Relaxed crystal structures

Li5AlTe4 (P21/m), relaxed in PBE+D3:
{"group": "P2_1/m", "cell": {"a": 7.584, "b": 8.732, "c": 6.923, "beta": 89.95}, "sites": [["Al", "2e", 0.6695, 0.25, 0.3748], ["Te", "2e", 0.3499, 0.25, 0.234], ["Te", "2e", 0.6728, 0.25, 0.7542], ["Te", "4f", 0.831, 0.0089, 0.2329], ["Li", "2e", 0.3332, 0.25, 0.6373], ["Li", "4f", 0.1661, 0.0086, 0.3676], ["Li", "2e", -0.0178, 0.25, 0.0016], ["Li", "2b", 0.5, 0, 0]]}
